Relaxed structures from a DFT study of randomly placed Al atoms on Ta sites in Ta (Im-3m); 3.0 per 100 lattice sites

They can include metastable forms, forms that only their symmetry keeps from distorting, and reference structures, such as a clean host or a free molecule. Many lattices were held, and may come from another functional. Learned potentials proposed many of the starting structures, and made any amorphous part.

A periodic cell (6 Al and 194 Ta atoms), relaxed in PBEsol with the lattice free:
200
Lattice="-3.2706 -6.5364 -13.0732 3.2588 -13.0759 6.5409 -14.711 -1.6457 4.9065" pbc="T T T"
Ta -4.903 -8.174 -11.429
Ta -6.549 -9.81 -9.796
Ta -3.27 -9.815 -9.811
Ta -6.553 -6.544 -9.806
Ta -3.27 -6.541 -9.804
Ta -1.645 -14.714 -8.165
Ta -4.914 -11.443 -8.176
Ta -14.713 -8.156 -8.157
Ta -8.188 -8.178 -8.172
Ta -4.903 -8.169 -8.177
Ta -11.441 -8.15 -8.177
Ta -4.913 -4.903 -8.166
Ta -8.186 -11.451 -8.15
Ta -1.636 -11.439 -8.144
Ta -6.539 -13.098 -6.558
Ta -9.833 -9.796 -6.568
Ta -6.532 -9.791 -6.551
Ta -6.563 -16.357 -6.534
Ta -3.275 -16.351 -6.53
Ta -13.066 -13.088 -6.519
Ta -9.821 -13.109 -6.542
Ta -3.292 -13.076 -6.529
Ta -16.345 -9.812 -6.53
Ta -13.054 -9.816 -6.537
Ta -3.288 -9.811 -6.526
Ta -6.548 -6.551 -6.535
Ta -13.078 -6.533 -6.545
Ta -9.802 -6.545 -6.537
Ta -3.271 -6.536 -6.539
Ta -8.188 -18.018 -4.873
Ta -4.914 -17.982 -4.903
Ta -1.638 -17.985 -4.904
Ta -14.724 -14.719 -4.901
Ta -11.44 -14.727 -4.886
Ta -8.181 -14.692 -4.885
Ta -4.918 -14.722 -4.899
Ta -1.662 -14.702 -4.897
Ta -14.72 -11.447 -4.911
Ta -11.431 -11.445 -4.914
Al -8.18 -11.439 -4.904
Ta -4.931 -11.447 -4.913
Ta -1.624 -11.443 -4.897
Ta -14.704 -8.174 -4.911
Ta -11.451 -8.176 -4.908
Ta -8.171 -8.194 -4.901
Ta -4.908 -8.169 -4.901
Ta -1.656 -8.186 -4.911
Ta -8.19 -4.904 -4.909
Ta -4.906 -4.901 -4.898
Ta -1.63 -4.898 -4.9
Ta -13.094 -16.355 -3.266
Ta -9.811 -16.347 -3.258
Ta -6.553 -16.348 -3.276
Ta -3.279 -16.345 -3.267
Ta -0.003 -16.338 -3.268
Ta -13.085 -13.073 -3.271
Ta -3.293 -13.072 -3.253
Ta 0.004 -13.077 -3.266
Ta -16.341 -9.815 -3.261
Ta -13.065 -9.823 -3.252
Ta -9.836 -9.798 -3.255
Ta -3.291 -9.815 -3.262
Ta -16.353 -6.558 -3.259
Ta -9.797 -6.565 -3.262
Ta -13.073 -6.545 -3.282
Ta -6.552 -6.542 -3.276
Ta -3.267 -6.534 -3.263
Ta -6.549 -3.259 -3.261
Ta -3.262 -3.273 -3.266
Ta -9.823 -19.622 -3.248
Ta -6.536 -19.619 -3.25
Ta -9.83 -13.096 -3.25
Ta -6.521 -13.081 -3.249
Ta -6.522 -9.808 -3.238
Ta -8.18 -14.718 -1.659
Ta -14.709 -17.993 -1.624
Ta -11.471 -18.012 -1.644
Ta -8.168 -18.005 -1.648
Ta -4.916 -17.966 -1.622
Ta -14.703 -14.724 -1.62
Ta -11.465 -14.708 -1.636
Ta -4.917 -14.725 -1.627
Ta -1.638 -14.714 -1.641
Ta -14.713 -11.452 -1.629
Ta -11.439 -11.459 -1.622
Ta -8.183 -11.453 -1.645
Ta -4.908 -11.445 -1.616
Ta -1.642 -11.44 -1.636
Ta -14.702 -8.177 -1.623
Ta -11.452 -8.17 -1.604
Ta -8.186 -8.166 -1.639
Ta -4.903 -8.16 -1.618
Ta -1.633 -8.168 -1.639
Ta -14.7 -4.914 -1.625
Ta -11.453 -4.915 -1.642
Ta -8.174 -4.904 -1.62
Ta -4.919 -4.914 -1.648
Ta -1.621 -4.899 -1.628
Ta -1.648 -1.634 -1.638
Ta -13.095 -19.62 0.018
Ta -13.059 -16.357 0.001
Al -9.822 -16.358 0.015
Ta -6.562 -16.338 0.008
Ta -3.274 -16.334 0.008
Ta -0.01 -16.344 0.009
Ta -13.081 -13.082 0.006
Ta -9.8 -13.085 0
Ta -6.573 -13.084 -0.024
Ta -3.263 -13.086 -0.011
Ta -0.017 -13.072 0.009
Ta -13.079 -9.817 0.011
Ta -9.788 -9.811 -0.009
Ta -6.568 -9.794 -0.019
Ta -3.261 -9.793 -0.014
Ta -0.007 -9.798 0.001
Ta -13.089 -6.559 0.015
Ta -0.016 -6.552 0.017
Ta -9.81 -6.53 0.003
Ta -6.537 -6.545 0.004
Ta -3.269 -6.543 0.004
Ta -9.806 -3.272 -0.005
Ta -6.538 -3.3 0.001
Ta -3.272 -3.271 0.002
Ta 0.001 -3.252 0.012
Ta -8.156 -14.698 1.649
Ta -4.93 -14.696 1.622
Ta -1.645 -14.711 1.646
Ta 1.618 -14.701 1.632
Ta -14.713 -11.443 1.649
Ta -11.46 -11.445 1.64
Ta -8.162 -11.449 1.645
Al -4.915 -11.439 1.637
Ta -1.665 -11.445 1.64
Ta -14.737 -8.199 1.631
Ta -11.416 -8.187 1.625
Ta -8.188 -8.164 1.645
Ta -4.914 -8.189 1.633
Ta -1.651 -8.177 1.643
Ta -14.713 -4.888 1.627
Ta -11.434 -4.893 1.586
Ta -8.177 -4.913 1.638
Ta -4.916 -4.892 1.626
Ta -1.64 -4.903 1.638
Al -8.152 -1.626 1.624
Ta -4.927 -1.64 1.634
Ta -11.466 -18.009 1.662
Ta -8.163 -18 1.655
Ta -11.46 -14.698 1.657
Ta -13.082 -16.356 3.284
Ta -9.816 -16.349 3.258
Ta -6.545 -16.339 3.274
Ta -13.092 -13.088 3.288
Ta -9.798 -13.081 3.268
Ta -6.549 -13.088 3.307
Ta -3.282 -13.104 3.303
Ta -0.022 -13.078 3.267
Ta -13.08 -9.8 3.271
Ta -9.803 -9.826 3.272
Ta -6.569 -9.793 3.292
Ta -3.263 -9.792 3.29
Ta -0.019 -9.811 3.269
Al -13.066 -6.54 3.262
Ta -9.848 -6.507 3.274
Ta -6.529 -6.541 3.276
Ta -3.281 -6.546 3.277
Ta 0.002 -6.535 3.255
Ta -13.034 -3.305 3.278
Al -9.844 -3.309 3.304
Ta -6.539 -3.293 3.296
Ta -11.44 -14.723 4.891
Ta -8.187 -14.729 4.916
Ta -4.917 -14.72 4.93
Ta -1.64 -14.726 4.916
Ta 1.63 -11.451 4.905
Ta -11.448 -11.441 4.904
Ta -8.186 -11.439 4.905
Ta -4.916 -11.448 4.895
Ta -1.635 -11.435 4.9
Ta -11.426 -8.181 4.916
Ta -8.207 -8.165 4.904
Ta -4.916 -8.184 4.903
Ta -1.62 -8.177 4.907
Ta -8.163 -4.926 4.905
Ta -14.693 -1.662 4.901
Ta -11.457 -4.927 4.976
Ta -13.06 -13.092 6.545
Ta -9.811 -13.073 6.537
Ta -6.567 -13.079 6.535
Ta -3.268 -13.05 6.505
Ta -0.015 -13.083 6.544
Ta -13.08 -9.82 6.538
Ta -6.542 -9.823 6.523
Ta -13.092 -6.56 6.542
Ta -9.808 -16.347 6.558
Ta -9.803 -9.825 6.56
Ta -11.44 -14.736 8.187
Ta -8.181 -14.719 8.172
Ta -11.447 -11.456 8.177
Ta -8.177 -11.46 8.189
Ta -9.817 -13.087 9.802

A periodic cell (6 Al and 194 Ta atoms), relaxed in PBEsol with the lattice free:
200
Lattice="-0.0048 -6.5374 -13.0712 -13.0805 -6.5407 3.2645 -6.5451 13.0846 -6.5427" pbc="T T T"
Ta -6.549 6.547 -19.609
Ta -8.192 4.898 -17.995
Ta -13.103 0 -16.337
Ta -9.811 -0.003 -16.338
Ta -6.559 0.026 -16.344
Ta -13.085 3.272 -16.345
Ta -9.821 3.274 -16.342
Ta -6.55 3.265 -16.338
Al -6.551 6.548 -16.325
Ta -17.998 -1.639 -14.706
Ta -14.737 -1.636 -14.707
Ta -11.449 -1.631 -14.704
Ta -8.174 -1.634 -14.709
Al -4.924 -1.634 -14.719
Ta -14.733 1.63 -14.707
Ta -11.449 1.635 -14.712
Ta -8.187 1.644 -14.72
Ta -4.915 1.638 -14.709
Ta -17.98 1.654 -14.73
Ta -11.444 4.907 -14.711
Ta -8.202 4.889 -14.695
Ta -3.279 -6.523 -13.071
Ta -16.36 -3.279 -13.084
Ta -13.087 -3.27 -13.088
Ta -9.805 -3.264 -13.054
Ta -6.569 -3.279 -13.061
Ta -3.273 -3.263 -13.072
Ta -16.366 0.002 -13.076
Ta -13.079 0.011 -13.086
Ta -9.809 -0.001 -13.07
Ta -6.561 0.031 -13.058
Ta -3.262 0.014 -13.062
Ta -16.359 3.277 -13.078
Ta -13.085 3.273 -13.076
Ta -9.821 3.255 -13.063
Ta -6.548 3.267 -13.067
Ta -9.818 6.544 -13.084
Ta -6.552 6.542 -13.098
Ta -6.548 9.81 -13.084
Ta -11.468 -4.913 -11.462
Ta -8.175 -4.923 -11.451
Ta -11.477 -1.634 -11.463
Ta -4.917 -1.636 -11.459
Ta -14.727 1.632 -11.453
Ta -4.91 4.91 -11.472
Ta -8.179 8.173 -11.453
Ta -14.727 -8.168 -11.445
Ta -11.438 -8.157 -11.441
Ta -8.183 -8.164 -11.438
Ta -4.897 -8.17 -11.438
Ta -14.714 -4.896 -11.436
Ta -4.912 -4.899 -11.433
Ta -1.646 -4.9 -11.44
Ta -17.969 -1.636 -11.432
Ta -14.721 -1.63 -11.441
Ta -8.165 -1.619 -11.45
Ta -11.447 1.628 -11.428
Ta -8.189 1.639 -11.408
Ta -4.91 1.641 -11.437
Ta -17.972 1.653 -11.43
Ta -14.725 4.905 -11.442
Ta -11.46 4.915 -11.439
Ta -8.177 4.908 -11.439
Ta -13.093 -9.804 -9.809
Ta -9.807 -9.815 -9.812
Ta -13.094 -6.538 -9.817
Ta -9.817 -6.524 -9.807
Ta -6.552 -6.534 -9.806
Ta -3.267 -6.541 -9.802
Ta -16.361 -3.288 -9.806
Ta -13.078 -3.267 -9.814
Al -9.813 -3.265 -9.805
Ta -6.559 -3.255 -9.811
Ta -3.266 -3.265 -9.816
Ta -16.347 0.009 -9.799
Ta -13.082 0 -9.807
Ta -9.842 0.001 -9.811
Ta -6.521 -0.02 -9.844
Ta -3.284 0.008 -9.817
Ta -16.342 3.28 -9.791
Ta -13.079 3.262 -9.796
Ta -9.814 3.287 -9.812
Ta -6.535 3.295 -9.807
Ta -3.283 3.287 -9.799
Ta -9.815 6.524 -9.805
Ta -6.53 6.54 -9.802
Ta -13.102 6.556 -9.821
Ta -6.539 9.806 -9.804
Ta -14.716 -8.178 -8.175
Ta -11.452 -8.172 -8.174
Ta -8.183 -8.162 -8.172
Ta -14.709 -4.888 -8.171
Ta -11.473 -4.913 -8.16
Ta -8.165 -4.922 -8.162
Ta -4.908 -4.898 -8.181
Ta -1.661 -4.887 -8.154
Ta -14.712 -1.631 -8.178
Ta -11.444 -1.615 -8.173
Ta -8.163 -1.601 -8.158
Ta -4.922 -1.629 -8.167
Ta -1.638 -1.637 -8.181
Ta -17.999 1.63 -8.185
Ta -14.717 1.644 -8.158
Ta -11.442 1.623 -8.184
Al -8.158 1.62 -8.19
Ta -4.926 1.643 -8.174
Ta -18.002 4.918 -8.191
Ta -14.712 4.901 -8.176
Ta -11.44 4.912 -8.203
Ta -8.164 4.911 -8.181
Ta -4.916 4.908 -8.18
Ta -11.444 8.167 -8.171
Ta -8.192 8.169 -8.17
Ta -4.907 8.172 -8.175
Ta -9.803 -3.261 -6.561
Ta -16.368 -0.014 -6.56
Ta -16.388 3.282 -6.555
Ta -13.051 3.284 -6.556
Ta -13.083 -9.817 -6.541
Ta -6.529 -6.551 -6.528
Ta -13.095 -6.534 -6.534
Ta -9.814 -6.535 -6.542
Ta -13.09 -3.252 -6.542
Ta -6.545 -3.254 -6.549
Ta -3.283 -3.259 -6.53
Ta -13.072 0.013 -6.546
Ta -9.829 0.013 -6.532
Ta -6.53 0.015 -6.511
Ta -3.286 0.006 -6.548
Al -9.835 3.293 -6.527
Ta -6.535 3.288 -6.523
Ta -3.276 3.281 -6.535
Ta -16.35 6.532 -6.539
Ta -13.088 6.526 -6.543
Ta -9.811 6.52 -6.542
Ta -6.534 6.531 -6.534
Ta -9.818 9.813 -6.549
Ta -6.537 9.808 -6.545
Ta -11.442 -8.184 -4.911
Ta -14.714 -4.91 -4.909
Ta -11.446 -4.892 -4.922
Ta -8.179 -4.891 -4.92
Ta -4.908 -4.903 -4.905
Ta -14.726 -1.618 -4.909
Ta -11.45 -1.625 -4.911
Ta -8.185 -1.619 -4.919
Ta -4.892 -1.644 -4.896
Ta -1.639 -1.633 -4.898
Al -14.726 1.637 -4.911
Ta -11.452 1.612 -4.899
Ta -8.166 1.631 -4.918
Ta -4.92 1.643 -4.911
Ta -17.992 4.903 -4.902
Ta -14.712 4.887 -4.916
Ta -11.467 4.923 -4.881
Ta -8.158 4.907 -4.906
Ta -4.924 4.905 -4.872
Ta -14.716 8.189 -4.911
Ta -11.443 8.16 -4.905
Ta -8.19 8.184 -4.916
Ta -4.916 8.189 -4.902
Ta -13.081 -6.536 -3.271
Ta -9.806 -6.541 -3.273
Ta -13.085 -3.252 -3.283
Ta -9.812 -3.264 -3.265
Ta -6.547 -3.267 -3.273
Ta -3.264 -3.269 -3.27
Ta -13.081 -0.019 -3.259
Ta -9.816 0.008 -3.287
Ta -6.541 0.005 -3.271
Ta -3.275 0.018 -3.265
Ta -16.369 3.275 -3.27
Ta -13.076 3.279 -3.263
Ta -9.811 3.27 -3.307
Ta -6.568 3.26 -3.304
Ta -3.254 3.256 -3.283
Ta -16.356 6.53 -3.281
Ta -16.383 -0.017 -3.25
Ta -14.716 1.643 -1.661
Ta -14.715 -4.909 -1.649
Ta -11.447 -4.899 -1.636
Ta -8.175 -4.907 -1.634
Ta -14.717 -1.629 -1.641
Ta -11.438 -1.64 -1.633
Ta -8.179 -1.625 -1.646
Ta -4.914 -1.637 -1.638
Ta -1.632 -1.635 -1.624
Ta -11.443 1.641 -1.645
Ta -8.191 1.647 -1.635
Ta -1.634 1.636 -1.627
Ta -4.906 1.653 -1.638
Ta -13.082 -6.538 -0.012
Ta -13.09 -3.264 0.003
Ta -9.814 -3.269 -0.004
Ta -6.54 -3.269 0.003
Ta -16.336 0.019 -0.029
Ta -13.099 0 -0.022
Ta -9.813 0.009 -0.011
Ta -6.529 0.007 -0.021
Ta -11.45 -4.908 1.642

A periodic cell (6 Al and 194 Ta atoms), relaxed in PBEsol with the lattice free:
200
Lattice="0.0014 -6.5371 13.0836 0.0001 -13.083 -6.546 16.347 -0.0008 0.0014" pbc="T T T"
Ta 9.788 -13.089 -6.528
Ta 8.174 -11.464 -4.903
Ta 11.444 -11.45 -4.914
Ta 14.713 -11.452 -4.899
Ta 1.641 -11.435 -4.905
Ta 4.891 -11.434 -4.919
Ta 0.013 -13.086 -3.277
Ta 3.278 -13.087 -3.262
Ta 6.551 -13.053 -3.295
Ta 9.8 -13.083 -3.296
Ta 13.058 -13.088 -3.27
Ta 0.006 -9.81 -3.276
Ta 3.274 -9.81 -3.278
Ta 6.536 -9.815 -3.273
Ta 9.8 -9.812 -3.273
Ta 13.072 -9.812 -3.272
Ta 9.827 -6.543 -3.259
Ta 6.527 -6.547 -3.246
Ta 4.951 -14.724 -1.68
Ta 1.629 -14.717 -1.645
Al 8.151 -14.704 -1.634
Ta 11.433 -14.711 -1.633
Ta 14.71 -14.721 -1.644
Ta 8.18 -11.454 -1.632
Ta 11.435 -11.463 -1.643
Ta 14.717 -11.455 -1.643
Ta 1.635 -11.431 -1.635
Ta 4.907 -11.441 -1.65
Ta 1.624 -8.189 -1.628
Ta 4.904 -8.196 -1.615
Ta 8.16 -8.152 -1.643
Ta 11.443 -8.178 -1.631
Ta 14.722 -8.169 -1.645
Ta 1.61 -4.901 -1.633
Ta 4.93 -4.889 -1.634
Ta 8.162 -4.922 -1.636
Ta 11.44 -4.921 -1.609
Ta 14.709 -4.9 -1.639
Ta 0.005 -13.086 -0.01
Ta 3.292 -13.096 -0.024
Ta 6.508 -13.064 0.005
Ta 9.828 -13.086 0
Ta 13.07 -13.076 0.006
Ta 3.275 -9.81 -0.007
Ta 6.554 -9.829 0.001
Ta 9.802 -9.82 -0.007
Ta 13.07 -9.807 -0.007
Ta 16.342 -9.821 0.008
Ta 13.101 -6.563 -0.002
Ta 3.27 -6.522 -0.013
Ta 6.521 -6.548 -0.012
Ta 9.802 -6.539 -0.012
Ta 16.344 -6.536 0.001
Ta 0 -3.256 0.012
Ta 3.259 -3.288 -0.019
Ta 6.563 -3.275 -0.007
Ta 9.793 -3.266 0.009
Ta 13.073 -3.272 0
Ta 0.018 -0.008 0.004
Ta 1.641 -14.717 1.627
Ta 4.914 -14.72 1.642
Ta 8.173 -14.723 1.613
Ta 11.437 -14.727 1.618
Ta 14.708 -14.723 1.628
Ta 8.169 -11.453 1.615
Ta 14.717 -11.452 1.631
Ta 1.645 -11.448 1.628
Ta 4.894 -11.436 1.646
Ta 11.445 -11.438 1.647
Ta 1.64 -8.173 1.623
Ta 4.912 -8.184 1.621
Ta 8.178 -8.165 1.632
Ta 11.431 -8.167 1.64
Ta 14.71 -8.173 1.635
Ta 1.642 -4.91 1.624
Ta 4.908 -4.895 1.617
Ta 8.158 -4.905 1.624
Ta 11.461 -4.927 1.594
Ta 14.705 -4.897 1.638
Al 4.918 -1.654 1.647
Ta 1.66 -1.633 1.636
Ta 8.139 -1.628 1.624
Ta 11.452 -1.62 1.625
Ta 14.691 -1.64 1.643
Al 9.814 -3.286 3.241
Ta 0.01 -16.354 3.267
Ta 3.273 -16.351 3.264
Ta 6.542 -16.352 3.257
Ta 13.078 -16.351 3.262
Ta 9.796 -16.333 3.269
Ta 0.001 -13.08 3.268
Ta 3.276 -13.082 3.253
Ta 6.549 -13.083 3.27
Ta 9.807 -13.082 3.268
Ta 13.065 -13.082 3.268
Ta 0.009 -9.807 3.271
Ta 3.269 -9.811 3.271
Ta 6.543 -9.809 3.277
Ta 9.8 -9.831 3.268
Ta 13.078 -9.813 3.274
Ta 0.002 -6.537 3.263
Ta 3.278 -6.527 3.277
Ta 6.547 -6.521 3.261
Ta 9.808 -6.519 3.266
Ta 13.069 -6.535 3.273
Ta 0.032 -3.268 3.265
Ta 3.259 -3.278 3.284
Ta 6.557 -3.317 3.281
Ta 13.051 -3.267 3.273
Ta 1.636 -17.977 4.893
Ta 4.912 -17.984 4.906
Ta 8.182 -17.986 4.891
Ta 11.428 -18 4.9
Ta 14.719 -17.989 4.906
Ta 1.644 -14.708 4.918
Ta 4.894 -14.721 4.904
Ta 8.171 -14.713 4.921
Ta 11.447 -14.729 4.891
Ta 14.717 -14.708 4.906
Ta 1.646 -11.45 4.92
Ta 4.91 -11.445 4.92
Ta 8.178 -11.441 4.918
Ta 11.435 -11.439 4.913
Ta 14.708 -11.446 4.909
Ta 1.641 -8.175 4.905
Ta 4.899 -8.164 4.892
Ta 8.177 -8.174 4.907
Ta 11.446 -8.156 4.9
Ta 14.715 -8.176 4.91
Ta 1.635 -4.909 4.91
Ta 4.925 -4.906 4.902
Ta 8.184 -4.92 4.927
Ta 11.437 -4.902 4.929
Ta 14.698 -4.896 4.899
Ta 6.528 -19.591 6.542
Ta 13.102 -19.599 6.541
Ta 3.278 -16.353 6.547
Ta 6.556 -16.354 6.541
Ta 16.342 -16.359 6.532
Ta 9.803 -16.339 6.545
Ta 13.07 -16.347 6.545
Ta 6.529 -13.101 6.524
Ta 9.831 -13.078 6.541
Ta 13.068 -13.087 6.532
Ta 16.343 -13.073 6.546
Ta 3.285 -9.811 6.55
Ta 6.559 -9.777 6.529
Ta 9.818 -9.796 6.534
Ta 13.064 -9.812 6.549
Ta 16.333 -9.802 6.537
Ta 0.006 -6.541 6.541
Ta 3.277 -6.545 6.542
Ta 6.526 -6.542 6.545
Ta 9.799 -6.54 6.541
Ta 13.094 -6.538 6.541
Ta 0.001 -3.268 6.536
Ta 3.29 -3.266 6.521
Ta 6.533 -3.295 6.535
Ta 13.065 -3.27 6.539
Ta 3.285 -13.064 6.566
Ta 9.816 -3.28 6.554
Ta 1.625 -14.728 8.16
Ta 4.921 -14.705 8.166
Ta 8.165 -14.697 8.187
Ta 11.435 -14.703 8.183
Ta 14.72 -14.708 8.181
Al 8.161 -11.454 8.173
Ta 1.606 -11.426 8.165
Ta 4.946 -11.423 8.162
Ta 11.435 -11.449 8.17
Ta 14.715 -11.443 8.185
Ta 1.647 -8.191 8.189
Ta 4.925 -8.187 8.173
Ta 8.168 -8.169 8.175
Ta 11.439 -8.17 8.151
Ta 14.694 -8.177 8.184
Ta 1.641 -4.906 8.174
Ta 4.898 -4.92 8.19
Ta 8.177 -4.909 8.177
Ta 11.444 -4.924 8.18
Ta 14.714 -4.904 8.173
Ta 0.007 -13.076 9.808
Al 3.279 -13.064 9.804
Ta 13.048 -13.074 9.809
Ta 0.011 -9.805 9.813
Ta 3.275 -9.825 9.819
Ta 6.543 -9.793 9.835
Al 9.834 -9.781 9.843
Ta 13.047 -9.81 9.815
Ta 6.544 -6.554 9.825
Ta 9.809 -6.564 9.819
Ta 3.278 -6.536 9.821
Ta 13.068 -6.543 9.811
Ta 16.346 -6.545 9.818
Ta 1.641 -8.19 11.442
Ta 14.702 -8.181 11.444
Ta 4.911 -8.179 11.469
Ta 8.154 -8.174 11.465
Ta 11.461 -8.144 11.5
Ta 3.257 -6.539 13.07
